Relaxed point defects in IrN2 (P21/c)

Each is one defect in a periodic cell, named by the atoms that it adds and removes. Nearby atoms may have rearranged, and its site needn't be the most stable one. Unless it was free, the lattice is the bulk crystal's, which may come from another functional.

One interstitial N atom (Ir32N65, charge +3), loosely relaxed in r2SCAN:
97
Lattice="0 9.7972 0 -9.6739 4.8986 -0.0199 -3.0371 4.8986 9.2692" pbc="T T T"
N -3.498 2.887 0.725
N -8.337 7.812 0.715
N -3.484 7.779 0.745
N -8.328 12.679 0.718
N -6.012 4.422 0.897
N -1.22 4.446 0.936
Ir -8.812 4.9 0.933
N -1.144 9.323 0.918
N -6.004 9.359 0.857
Ir -4.033 4.902 1.008
Ir -8.884 9.813 1.043
Ir -3.927 9.799 1.13
Ir -6.36 7.362 1.246
Ir -1.533 2.463 1.268
N -9.2 6.903 1.317
Ir -1.542 7.348 1.304
Ir -6.372 12.239 1.261
N -4.387 6.876 1.374
N -9.226 11.791 1.384
N -4.363 11.779 1.393
N -6.876 5.343 1.537
N -6.874 10.231 1.514
N -1.986 10.263 1.492
N -2.086 5.342 1.585
N -8.942 14.206 2.915
N -4.255 4.46 3.045
N -4.482 9.326 3.064
N -9.145 9.389 3.067
N -1.987 2.917 3.219
N -6.8 7.849 3.216
N -2.04 7.816 3.207
N -6.787 12.722 3.224
Ir -4.846 7.336 3.335
Ir -9.626 7.383 3.285
Ir -9.644 12.274 3.341
Ir -4.826 12.264 3.321
N -9.696 15.219 3.33
Ir -2.6 9.806 3.454
Ir -7.064 4.907 3.566
Ir -2.316 4.898 3.612
Ir -7.189 9.81 3.591
N -5.107 5.354 3.704
N -10.019 10.299 3.706
N -5.252 10.29 3.693
N -7.652 6.939 3.858
N -2.873 6.903 3.891
N -7.694 11.83 3.879
N -2.903 11.837 3.866
N -10.58 14.959 4.182
N -9.852 7.757 5.369
N -5.021 7.77 5.365
N -9.842 12.641 5.43
N -5.013 12.669 5.368
N -2.694 9.353 5.547
N -7.496 14.211 5.528
N -2.719 4.416 5.569
N -7.572 9.331 5.554
Ir -10.409 9.787 5.642
Ir -5.535 4.893 5.659
Ir -5.574 9.799 5.653
Ir -7.88 7.353 5.894
Ir -3.059 7.352 5.919
Ir -7.888 12.236 5.919
Ir -3.068 12.232 5.925
N -5.899 6.863 6.02
N -10.758 11.741 6.022
N -5.908 11.769 6.016
Ir -10.293 14.641 5.981
N -8.32 15.144 6.129
N -10.723 16.67 6.076
N -3.595 5.326 6.215
N -8.446 10.222 6.197
N -3.602 10.211 6.195
N -10.612 9.361 7.656
N -5.787 9.369 7.675
N -5.808 14.28 7.726
N -8.324 12.724 7.848
N -8.311 7.826 7.859
N -3.493 7.829 7.873
N -3.485 12.723 7.88
N -10.729 14.234 7.879
Ir -6.338 7.343 7.97
Ir -11.183 12.234 7.978
Ir -6.321 12.256 7.973
Ir -11.171 17.164 7.967
Ir -8.748 14.703 8.119
Ir -8.653 9.795 8.225
Ir -3.836 14.692 8.226
Ir -3.857 9.802 8.262
N -11.504 10.268 8.274
N -6.669 10.275 8.324
N -6.72 15.143 8.389
N -11.57 15.198 8.385
N -4.372 6.922 8.512
N -9.198 11.816 8.506
N -4.374 11.823 8.532
N -9.213 16.726 8.494

One interstitial N atom (Ir32N65, charge -1), loosely relaxed in r2SCAN:
97
Lattice="0 9.7972 0 -9.6739 4.8986 -0.0199 -3.0371 4.8986 9.2692" pbc="T T T"
N -3.554 2.883 0.742
N -8.353 7.774 0.7
N -3.53 7.777 0.721
N -8.348 12.681 0.745
N -6.063 4.42 0.922
N -1.232 4.422 0.892
N -6.057 9.32 0.934
N -1.213 9.324 0.91
Ir -8.899 4.908 0.991
Ir -4.082 4.902 1.012
Ir -8.908 9.804 0.99
Ir -4.068 9.795 1.023
Ir -1.597 2.442 1.209
N -9.253 6.868 1.316
Ir -6.412 7.349 1.282
Ir -1.574 7.357 1.268
Ir -6.413 12.245 1.299
N -4.425 6.873 1.375
N -9.258 11.778 1.366
N -4.427 11.768 1.388
N -2.121 5.333 1.528
N -2.109 10.226 1.542
N -6.953 5.33 1.564
N -6.956 10.223 1.572
N -4.311 4.477 3.042
N -9.133 9.423 2.978
N -4.294 9.377 3.048
N -9.132 14.309 3.034
N -2.039 2.941 3.137
Ir -9.72 7.409 3.208
N -6.832 7.819 3.249
N -1.984 7.846 3.223
N -6.822 12.733 3.243
Ir -4.83 7.354 3.328
Ir -4.838 12.247 3.334
Ir -9.666 12.28 3.297
Ir -2.359 4.928 3.545
Ir -7.178 9.787 3.6
Ir -2.326 9.808 3.593
N -10.042 10.34 3.608
Ir -7.176 14.708 3.602
N -5.188 5.385 3.692
N -5.186 10.273 3.699
N -10.03 15.212 3.668
N -7.735 6.928 3.903
N -2.875 6.942 3.876
N -7.718 11.825 3.888
N -2.872 11.834 3.857
N -9.992 8.197 4.89
N -5.027 7.775 5.348
N -9.854 12.685 5.335
N -5.02 12.673 5.357
N -2.73 4.45 5.522
N -2.735 9.323 5.547
Ir -10.43 9.939 5.549
Ir -5.565 4.897 5.647
N -7.572 9.293 5.575
N -7.546 14.195 5.561
Ir -5.578 9.795 5.651
Ir -10.421 14.633 5.674
N -9.744 7.422 5.866
Ir -3.076 7.369 5.91
Ir -7.904 12.235 5.914
Ir -3.07 12.25 5.904
N -5.892 6.872 6.01
Ir -7.861 7.277 6.022
N -10.76 11.828 6.019
N -5.915 11.763 6.015
N -3.607 5.334 6.19
N -8.457 10.223 6.202
N -3.622 10.231 6.194
N -8.424 15.062 6.236
N -10.814 16.463 6.18
N -10.644 9.392 7.651
N -5.791 9.368 7.693
N -10.615 14.257 7.695
N -5.786 14.262 7.687
N -8.277 7.8 7.946
N -3.47 7.833 7.859
N -8.318 12.713 7.872
N -3.486 12.723 7.872
Ir -6.284 7.34 8.017
Ir -6.334 12.242 7.964
Ir -11.164 12.263 7.956
Ir -11.203 17.142 8.029
Ir -8.684 9.788 8.23
Ir -3.837 9.801 8.226
Ir -3.826 14.695 8.221
N -11.518 10.288 8.304
N -6.691 10.268 8.326
Ir -8.658 14.68 8.254
N -11.527 15.169 8.332
N -6.665 15.167 8.344
N -4.335 6.912 8.487
N -9.219 11.814 8.522
N -4.383 11.821 8.515
N -9.186 16.706 8.562

One interstitial N atom (Ir32N65, charge +2, atomic moments summing to 0.9 μB), loosely relaxed in r2SCAN:
97
Lattice="0 9.7972 0 -9.6739 4.8986 -0.0199 -3.0371 4.8986 9.2692" pbc="T T T"
N -3.493 2.881 0.732
N -8.328 7.813 0.708
N -8.324 12.678 0.72
N -3.484 7.779 0.753
N -5.98 9.367 0.846
N -6.008 4.42 0.898
N -1.215 4.445 0.936
Ir -8.809 4.904 0.928
N -1.136 9.321 0.916
Ir -4.035 4.904 1.01
Ir -8.886 9.82 1.033
Ir -6.355 7.368 1.243
Ir -3.925 9.801 1.16
Ir -1.526 2.464 1.263
N -9.196 6.905 1.315
Ir -1.54 7.349 1.298
Ir -6.373 12.238 1.261
N -4.39 6.875 1.376
N -9.229 11.791 1.386
N -4.366 11.775 1.403
N -6.877 5.343 1.535
N -6.885 10.229 1.522
N -1.975 10.262 1.497
N -2.089 5.338 1.585
N -8.955 14.218 2.912
N -4.253 4.46 3.046
N -4.482 9.323 3.076
N -9.134 9.405 3.059
N -1.972 2.916 3.215
N -2.035 7.817 3.205
N -6.791 7.856 3.211
N -6.783 12.725 3.222
Ir -4.844 7.333 3.343
Ir -9.6 7.392 3.265
Ir -9.642 12.281 3.346
Ir -4.821 12.262 3.326
N -9.689 15.237 3.346
Ir -2.604 9.793 3.442
Ir -7.065 4.906 3.564
Ir -2.31 4.893 3.612
Ir -7.182 9.813 3.593
N -5.111 5.354 3.702
N -10.015 10.308 3.705
N -5.252 10.292 3.7
N -7.649 6.946 3.854
N -2.87 6.902 3.887
N -7.694 11.836 3.879
N -2.893 11.836 3.865
N -10.58 14.959 4.189
N -9.852 7.756 5.363
N -5.026 7.77 5.37
N -9.843 12.644 5.433
N -5.012 12.67 5.371
N -2.694 9.348 5.545
N -7.497 14.209 5.523
N -2.715 4.411 5.567
N -7.57 9.33 5.558
Ir -10.408 9.789 5.64
Ir -5.537 4.894 5.666
Ir -5.579 9.801 5.657
Ir -3.063 7.349 5.914
Ir -7.886 7.354 5.89
Ir -7.888 12.235 5.918
Ir -3.065 12.229 5.921
N -5.906 6.863 6.024
N -10.762 11.742 6.022
N -5.91 11.77 6.021
Ir -10.291 14.636 5.993
N -8.323 15.146 6.127
N -10.72 16.668 6.074
N -3.595 5.321 6.212
N -8.447 10.224 6.198
N -3.605 10.209 6.194
N -10.612 9.358 7.653
N -5.791 9.366 7.677
N -5.819 14.28 7.732
N -8.33 12.725 7.843
N -8.313 7.822 7.857
N -3.496 7.826 7.871
N -3.486 12.721 7.874
N -10.74 14.226 7.875
Ir -6.342 7.339 7.977
Ir -11.189 12.232 7.979
Ir -6.325 12.259 7.978
Ir -11.172 17.163 7.967
Ir -8.768 14.699 8.1
Ir -8.657 9.792 8.224
Ir -3.84 14.689 8.224
Ir -3.86 9.799 8.259
N -11.506 10.264 8.271
N -6.674 10.274 8.327
N -6.742 15.136 8.403
N -11.575 15.198 8.383
N -4.378 6.919 8.511
N -9.203 11.817 8.506
N -4.378 11.821 8.53
N -9.217 16.721 8.494

Ir in place of one N atom (Ir33N63, charge +2), loosely relaxed in r2SCAN:
96
Lattice="0 9.7972 0 -9.6739 4.8986 -0.0199 -3.0371 4.8986 9.2692" pbc="T T T"
N -3.541 2.879 0.698
N -3.479 7.78 0.712
N -8.305 12.701 0.707
Ir -8.495 7.672 0.829
N -6.019 4.411 0.92
N -1.252 4.465 0.918
N -6.034 9.324 0.931
N -1.235 9.32 0.908
Ir -4.043 4.907 1.005
Ir -4.054 9.798 1.005
Ir -8.933 9.921 0.999
Ir -8.908 14.622 1.027
Ir -1.656 2.46 1.297
Ir -6.279 7.321 1.336
Ir -1.546 7.369 1.282
Ir -6.374 12.247 1.276
N -4.316 6.877 1.385
N -4.408 11.765 1.373
N -9.204 11.868 1.372
N -6.892 5.297 1.579
N -2.104 5.356 1.575
N -9.57 6.513 1.617
N -6.926 10.245 1.578
N -2.13 10.216 1.574
N -4.255 4.47 3.045
N -9.104 9.408 3.049
N -4.251 9.374 3.05
N -9.082 14.256 3.07
N -1.939 7.838 3.237
N -6.779 12.727 3.236
N -1.977 2.932 3.265
N -6.756 7.819 3.267
Ir -4.795 12.247 3.333
Ir -9.615 12.266 3.316
Ir -9.657 7.346 3.411
Ir -4.748 7.35 3.356
Ir -2.305 4.906 3.606
Ir -7.131 9.8 3.604
Ir -2.306 9.802 3.612
Ir -7.122 14.695 3.609
N -5.128 5.377 3.7
N -9.984 10.297 3.687
N -5.144 10.272 3.69
N -9.986 15.156 3.728
N -7.64 6.912 3.914
N -2.805 6.92 3.872
N -7.665 11.818 3.877
N -2.845 11.821 3.907
N -9.857 12.682 5.328
N -9.838 7.787 5.401
N -5.035 7.787 5.368
N -5.029 12.683 5.357
N -2.717 4.419 5.553
Ir -5.558 4.897 5.649
N -7.551 9.319 5.555
N -2.724 9.322 5.554
Ir -10.388 9.792 5.619
Ir -5.562 9.795 5.648
N -7.55 14.22 5.563
Ir -10.397 14.693 5.646
Ir -7.894 7.344 5.927
Ir -3.074 7.345 5.88
N -10.732 11.76 5.901
Ir -7.899 12.243 5.911
Ir -3.068 12.243 5.924
N -5.901 6.87 6.01
N -5.898 11.77 6.01
N -10.739 16.666 6.016
N -3.596 5.328 6.19
N -8.433 10.23 6.191
N -3.602 10.229 6.194
N -8.437 15.123 6.207
N -10.633 9.352 7.656
N -5.798 9.366 7.677
N -10.627 14.28 7.67
N -5.789 14.272 7.677
N -3.498 7.825 7.829
Ir -11.15 12.237 7.833
N -8.322 7.823 7.866
N -8.318 12.722 7.862
N -3.482 12.725 7.867
Ir -11.149 17.151 7.94
Ir -6.328 7.35 7.958
Ir -6.317 12.254 7.956
Ir -8.664 9.801 8.221
Ir -3.847 9.816 8.224
Ir -8.669 14.695 8.236
Ir -3.827 14.697 8.23
N -11.517 10.251 8.256
N -6.673 10.279 8.319
N -11.524 15.197 8.293
N -6.673 15.174 8.323
N -4.36 6.913 8.502
N -9.184 11.811 8.522
N -4.36 11.82 8.53
N -9.198 16.713 8.519

Ir in place of one N atom (Ir33N63, charge -2), loosely relaxed in r2SCAN:
96
Lattice="0 9.7972 0 -9.6739 4.8986 -0.0199 -3.0371 4.8986 9.2692" pbc="T T T"
N -3.525 2.878 0.7
N -8.371 7.791 0.722
N -3.54 7.784 0.715
N -8.345 12.658 0.679
N -6.035 4.417 0.894
N -1.232 4.435 0.917
Ir -8.854 4.885 0.923
N -6.08 9.343 0.891
N -1.218 9.326 0.864
Ir -4.061 4.903 0.993
Ir -8.934 9.825 1.022
Ir -4.068 9.8 1.006
Ir -1.568 2.458 1.253
Ir -6.407 7.362 1.258
Ir -1.581 7.353 1.256
N -9.274 11.777 1.344
Ir -6.403 12.243 1.26
N -9.248 6.889 1.356
N -4.428 6.873 1.359
N -4.407 11.767 1.358
N -6.911 5.327 1.536
N -2.097 10.232 1.478
N -2.12 5.333 1.563
N -6.949 10.234 1.554
N -8.774 13.987 2.774
N -4.26 4.468 3.022
N -4.466 9.347 2.989
N -9.112 9.479 3.037
N -1.986 2.944 3.209
N -6.816 7.85 3.218
N -2.051 7.82 3.181
N -6.761 12.701 3.232
Ir -4.848 7.346 3.318
Ir -9.659 7.474 3.319
Ir -9.62 12.235 3.309
Ir -4.808 12.242 3.312
Ir -2.52 9.763 3.471
Ir -2.32 4.909 3.592
Ir -7.191 9.819 3.611
Ir -7.077 14.67 3.582
N -5.118 5.372 3.691
N -10.022 10.321 3.699
N -5.223 10.269 3.664
Ir -9.933 15 3.682
N -7.685 6.947 3.872
N -2.874 6.916 3.876
N -7.683 11.819 3.905
N -2.877 11.816 3.863
N -5.01 7.789 5.345
N -9.843 7.795 5.381
N -9.832 12.664 5.431
N -5.001 12.672 5.352
N -2.707 4.422 5.548
N -2.624 9.365 5.516
Ir -5.515 4.902 5.65
N -7.559 9.338 5.551
Ir -10.404 9.806 5.645
Ir -5.558 9.805 5.645
N -7.473 14.215 5.556
Ir -7.874 7.358 5.894
Ir -3.046 7.373 5.9
Ir -7.885 12.244 5.926
Ir -3.052 12.229 5.896
Ir -10.241 14.679 5.947
N -5.891 6.875 6.001
N -10.753 11.769 6.02
N -5.9 11.772 6.008
N -10.711 16.67 6.052
N -3.586 5.336 6.18
N -8.447 10.235 6.201
N -3.573 10.215 6.173
N -8.297 15.148 6.195
N -10.629 9.377 7.653
N -5.798 9.376 7.66
N -5.81 14.276 7.672
N -3.49 12.73 7.845
N -10.73 14.246 7.847
Ir -6.334 7.349 7.949
N -8.316 7.83 7.851
N -3.496 7.842 7.857
N -8.332 12.729 7.86
Ir -11.201 12.253 7.977
Ir -6.333 12.258 7.961
Ir -11.185 17.162 7.951
Ir -8.671 9.799 8.213
Ir -3.865 9.809 8.219
Ir -8.712 14.702 8.173
Ir -3.845 14.7 8.186
N -11.537 10.285 8.267
N -6.686 10.28 8.308
N -6.698 15.168 8.314
N -11.57 15.189 8.375
N -4.386 6.926 8.492
N -9.224 11.821 8.508
N -4.386 11.828 8.496
N -9.219 16.725 8.495

Ir in place of one N atom (Ir33N63, charge +1, atomic moments summing to 1 μB), loosely relaxed in r2SCAN:
96
Lattice="0 9.7972 0 -9.6739 4.8986 -0.0199 -3.0371 4.8986 9.2692" pbc="T T T"
N -3.537 2.881 0.702
N -3.476 7.78 0.715
N -8.303 12.692 0.701
Ir -8.49 7.697 0.831
N -6.016 4.412 0.92
N -1.245 4.461 0.919
N -6.027 9.33 0.931
N -1.232 9.314 0.908
Ir -4.04 4.906 1.01
Ir -4.052 9.8 1.008
Ir -8.921 9.914 0.994
Ir -8.908 14.611 1.026
Ir -1.648 2.454 1.298
Ir -6.273 7.325 1.336
Ir -1.545 7.367 1.279
Ir -6.369 12.249 1.278
N -4.314 6.877 1.388
N -4.406 11.766 1.375
N -9.204 11.86 1.372
N -6.895 5.297 1.577
N -2.102 5.352 1.574
N -9.573 6.51 1.594
N -6.92 10.249 1.578
N -2.13 10.211 1.574
N -4.259 4.473 3.05
N -9.109 9.414 3.051
N -4.255 9.374 3.053
N -9.083 14.256 3.067
N -1.942 7.835 3.239
N -6.784 12.728 3.235
N -1.986 2.93 3.264
N -6.758 7.821 3.268
Ir -4.804 12.246 3.334
Ir -9.625 12.268 3.315
Ir -9.664 7.343 3.392
Ir -4.755 7.348 3.36
Ir -2.309 4.903 3.605
Ir -7.136 9.802 3.602
Ir -2.309 9.797 3.611
Ir -7.127 14.695 3.608
N -5.136 5.379 3.702
N -9.993 10.302 3.688
N -5.15 10.274 3.693
N -9.991 15.158 3.724
N -7.656 6.918 3.909
N -2.813 6.922 3.876
N -7.676 11.824 3.884
N -2.859 11.818 3.907
N -9.839 12.672 5.325
N -9.836 7.78 5.388
N -5.026 7.779 5.373
N -5.021 12.674 5.36
N -2.713 4.418 5.556
N -7.547 9.318 5.557
N -2.719 9.319 5.556
Ir -10.391 9.796 5.619
Ir -5.565 9.798 5.649
N -7.545 14.219 5.562
Ir -10.395 14.693 5.64
Ir -5.56 4.899 5.65
Ir -7.894 7.348 5.928
Ir -3.07 7.346 5.883
N -10.735 11.76 5.915
Ir -7.895 12.248 5.913
Ir -3.066 12.245 5.922
N -5.909 6.869 6.014
N -5.91 11.768 6.01
N -10.747 16.665 6.007
N -3.601 5.324 6.192
N -8.44 10.224 6.193
N -3.608 10.222 6.197
N -8.441 15.12 6.205
N -10.621 9.357 7.657
N -5.789 9.373 7.677
N -10.622 14.281 7.669
N -5.782 14.276 7.679
N -3.487 7.824 7.838
Ir -11.148 12.229 7.841
N -8.313 7.828 7.867
N -8.302 12.726 7.864
N -3.471 12.728 7.867
Ir -11.148 17.15 7.936
Ir -6.329 7.35 7.96
Ir -6.314 12.252 7.961
Ir -8.657 9.802 8.225
Ir -3.84 9.814 8.224
Ir -8.663 14.695 8.232
Ir -3.826 14.693 8.233
N -11.519 10.246 8.261
N -6.673 10.282 8.322
N -11.529 15.2 8.283
N -6.675 15.176 8.323
N -4.371 6.917 8.502
N -9.185 11.819 8.515
N -4.364 11.828 8.522
N -9.201 16.72 8.518

Ir in place of one N atom (Ir33N63, charge -1, atomic moments summing to 0.9 μB), loosely relaxed in r2SCAN:
96
Lattice="0 9.7972 0 -9.6739 4.8986 -0.0199 -3.0371 4.8986 9.2692" pbc="T T T"
N -3.523 2.879 0.701
N -8.368 7.793 0.722
N -3.53 7.782 0.717
N -8.343 12.661 0.682
N -6.03 4.415 0.893
N -1.232 4.438 0.919
Ir -8.85 4.888 0.927
N -6.072 9.343 0.89
N -1.214 9.329 0.872
Ir -4.057 4.903 0.995
Ir -8.93 9.824 1.017
Ir -4.063 9.8 1.011
Ir -1.566 2.462 1.252
N -9.25 6.892 1.349
Ir -6.402 7.359 1.256
Ir -1.573 7.353 1.263
N -9.268 11.775 1.342
Ir -6.401 12.242 1.26
N -4.424 6.873 1.359
N -4.407 11.768 1.357
N -6.907 5.327 1.535
N -2.091 10.235 1.474
N -2.116 5.335 1.568
N -6.948 10.233 1.551
N -8.791 13.981 2.78
N -4.262 4.47 3.024
N -4.466 9.353 2.99
N -9.11 9.476 3.036
N -1.995 2.941 3.21
N -2.045 7.816 3.184
N -6.815 7.852 3.216
N -6.764 12.703 3.231
Ir -4.847 7.35 3.316
Ir -9.671 7.475 3.308
Ir -9.63 12.228 3.31
Ir -4.812 12.243 3.31
Ir -2.525 9.767 3.474
Ir -2.324 4.904 3.597
Ir -7.19 9.819 3.61
Ir -7.079 14.671 3.573
N -5.122 5.376 3.688
N -10.026 10.314 3.698
N -5.227 10.274 3.665
Ir -9.935 15.016 3.684
N -2.873 6.912 3.873
N -7.686 6.95 3.863
N -7.685 11.818 3.901
N -2.883 11.814 3.865
N -5.012 7.79 5.343
N -9.846 7.797 5.375
N -9.834 12.662 5.425
N -5.003 12.671 5.351
N -7.561 9.339 5.55
N -2.626 9.361 5.514
N -2.715 4.418 5.552
Ir -5.519 4.901 5.642
Ir -10.411 9.807 5.642
Ir -5.56 9.804 5.644
N -7.477 14.215 5.559
Ir -7.875 7.359 5.892
Ir -3.051 7.368 5.902
Ir -7.887 12.242 5.925
Ir -3.056 12.226 5.9
N -5.892 6.875 5.997
N -10.755 11.769 6.018
N -5.901 11.771 6.007
Ir -10.239 14.678 5.955
N -10.71 16.673 6.053
N -3.594 5.332 6.187
N -8.451 10.234 6.2
N -3.571 10.213 6.176
N -8.296 15.149 6.187
N -10.626 9.375 7.65
N -5.796 9.376 7.663
N -5.805 14.276 7.672
N -3.488 12.731 7.849
N -10.73 14.243 7.843
Ir -6.333 7.348 7.946
N -8.315 7.83 7.85
N -3.495 7.844 7.855
N -8.331 12.729 7.86
Ir -11.198 12.25 7.976
Ir -6.332 12.258 7.959
Ir -11.182 17.162 7.95
Ir -8.669 9.8 8.216
Ir -3.864 9.81 8.222
Ir -8.716 14.701 8.179
Ir -3.839 14.7 8.196
N -11.532 10.284 8.268
N -6.684 10.281 8.308
N -6.69 15.169 8.316
N -11.567 15.19 8.376
N -4.383 6.928 8.493
N -9.223 11.821 8.509
N -4.385 11.829 8.5
N -9.218 16.726 8.495

N in place of one Ir atom (Ir31N65, charge +2), loosely relaxed in r2SCAN:
96
Lattice="0 9.7972 0 -9.6739 4.8986 -0.0199 -3.0371 4.8986 9.2692" pbc="T T T"
N -3.501 2.888 0.716
N -8.358 7.655 0.738
N -3.473 7.791 0.722
N -8.283 12.458 0.709
N -1.209 4.427 0.922
N -6.079 4.462 0.93
N -6.025 9.306 0.914
Ir -3.993 4.911 0.993
N -0.971 9.42 1.027
Ir -8.884 9.755 1.002
Ir -4.022 9.793 1.013
Ir -1.55 2.444 1.291
Ir -6.371 7.319 1.275
Ir -1.505 7.345 1.281
Ir -6.379 12.256 1.275
N -9.26 6.919 1.426
N -4.349 6.879 1.37
N -9.183 11.727 1.369
N -4.382 11.777 1.376
N -9.351 14.561 1.511
N -6.752 5.345 1.614
N -2.074 5.336 1.578
N -6.907 10.205 1.551
N -2.054 10.248 1.603
N -9.187 14.325 2.923
N -4.266 9.366 3.046
N -4.274 4.47 3.063
N -9.098 9.366 3.059
N -1.975 2.929 3.249
N -6.793 7.818 3.226
N -1.96 7.829 3.232
N -6.793 12.729 3.233
Ir -4.797 7.348 3.331
Ir -9.644 7.359 3.338
Ir -9.625 12.239 3.324
Ir -4.795 12.252 3.339
Ir -7.164 14.702 3.538
Ir -2.316 4.909 3.609
Ir -7.135 9.796 3.584
Ir -2.323 9.81 3.617
N -5.144 5.366 3.702
N -9.975 10.266 3.701
N -5.149 10.273 3.684
N -10.035 15.208 3.695
N -7.68 6.914 3.866
N -2.833 6.92 3.884
N -7.659 11.815 3.864
N -2.843 11.82 3.905
N -9.873 7.788 5.367
N -5.041 7.776 5.358
N -9.88 12.694 5.352
N -5.045 12.678 5.365
N -7.553 9.319 5.541
N -7.58 14.229 5.531
N -2.74 4.429 5.551
Ir -5.594 4.897 5.643
N -2.738 9.327 5.571
Ir -10.374 9.813 5.632
Ir -5.575 9.798 5.644
Ir -10.413 14.698 5.638
Ir -7.918 7.349 5.902
Ir -3.086 7.349 5.916
Ir -7.922 12.257 5.894
Ir -3.08 12.25 5.927
N -5.934 6.866 6.001
N -10.762 11.782 5.984
N -5.93 11.766 6.009
N -10.765 16.678 6.008
N -3.624 5.325 6.183
N -8.44 10.233 6.173
N -3.618 10.231 6.211
N -8.462 15.126 6.193
N -5.8 9.375 7.668
N -10.632 14.247 7.663
N -5.815 14.272 7.666
N -10.74 9.367 7.811
N -8.328 7.836 7.85
N -3.499 7.818 7.871
N -8.322 12.726 7.861
N -3.497 12.733 7.878
Ir -6.332 7.351 7.953
Ir -11.181 12.212 7.959
Ir -6.335 12.248 7.955
Ir -11.186 17.143 7.973
Ir -8.696 9.813 8.184
Ir -3.839 9.791 8.237
N -11.625 10.25 8.184
Ir -8.666 14.693 8.235
Ir -3.851 14.706 8.213
N -6.694 10.265 8.316
N -11.511 15.142 8.31
N -6.682 15.175 8.315
N -4.378 6.913 8.527
N -9.214 11.814 8.502
N -4.376 11.822 8.527
N -9.202 16.728 8.506

N in place of one Ir atom (Ir31N65, charge -2), loosely relaxed in r2SCAN:
96
Lattice="0 9.7972 0 -9.6739 4.8986 -0.0199 -3.0371 4.8986 9.2692" pbc="T T T"
N -3.525 2.882 0.702
N -8.26 7.771 0.682
N -3.498 7.777 0.718
N -8.323 12.576 0.732
N -1.311 9.33 0.798
N -1.213 4.388 0.923
N -6.1 4.471 0.932
N -6.04 9.337 0.925
Ir -4.01 4.903 1.002
Ir -8.9 9.758 1.017
Ir -4.066 9.794 1.015
N -8.829 5.532 1.095
Ir -1.612 2.423 1.247
N -9.121 6.701 1.339
Ir -6.343 7.356 1.284
Ir -1.52 7.357 1.271
Ir -6.415 12.256 1.29
N -4.362 6.864 1.384
N -9.204 11.739 1.361
N -4.413 11.772 1.373
N -2.027 10.205 1.526
N -2.079 5.314 1.566
N -6.807 5.385 1.614
N -6.932 10.224 1.575
N -4.256 4.466 3.043
N -4.271 9.368 3.033
N -9.095 9.345 3.059
N -1.926 2.893 3.215
N -6.771 7.818 3.243
N -1.949 7.827 3.23
N -6.809 12.725 3.227
N -9.103 14.253 3.233
Ir -4.783 7.342 3.327
Ir -9.633 12.247 3.326
Ir -4.795 12.251 3.327
Ir -9.623 7.33 3.4
Ir -2.296 4.88 3.594
Ir -7.141 9.791 3.608
Ir -2.328 9.784 3.581
Ir -7.17 14.7 3.571
N -5.147 5.361 3.688
N -9.988 10.264 3.686
N -5.154 10.278 3.684
N -9.966 15.138 3.702
N -7.65 6.91 3.883
N -2.839 6.914 3.877
N -7.687 11.815 3.89
N -2.846 11.809 3.879
N -9.861 7.772 5.388
N -5.02 7.777 5.353
N -9.868 12.673 5.369
N -5.027 12.673 5.354
N -2.716 4.413 5.539
N -2.713 9.318 5.544
Ir -5.552 4.899 5.644
N -7.558 9.318 5.56
Ir -10.398 9.796 5.644
Ir -5.565 9.799 5.639
N -7.55 14.228 5.552
Ir -10.427 14.689 5.691
Ir -7.902 7.341 5.913
Ir -3.06 7.344 5.898
Ir -7.907 12.249 5.915
Ir -3.071 12.239 5.913
N -5.91 6.867 6.002
N -10.761 11.76 5.991
N -5.92 11.769 6.005
N -10.768 16.659 6.029
N -3.593 5.316 6.174
N -8.448 10.22 6.203
N -3.612 10.216 6.202
N -8.429 15.119 6.209
N -10.707 9.401 7.742
N -5.798 9.368 7.666
N -10.623 14.278 7.698
N -5.825 14.263 7.67
N -8.332 7.834 7.868
N -3.486 7.812 7.854
Ir -11.174 12.243 7.95
N -8.319 12.73 7.864
N -3.497 12.723 7.874
Ir -6.33 7.351 7.953
Ir -6.337 12.245 7.959
Ir -11.194 17.154 7.992
Ir -8.691 9.81 8.235
Ir -3.833 9.783 8.232
N -11.609 10.29 8.247
Ir -8.666 14.705 8.234
Ir -3.876 14.692 8.196
N -6.682 10.263 8.322
N -11.52 15.168 8.334
N -6.69 15.17 8.305
N -4.372 6.905 8.489
N -9.207 11.82 8.521
N -4.378 11.811 8.516
N -9.209 16.725 8.52
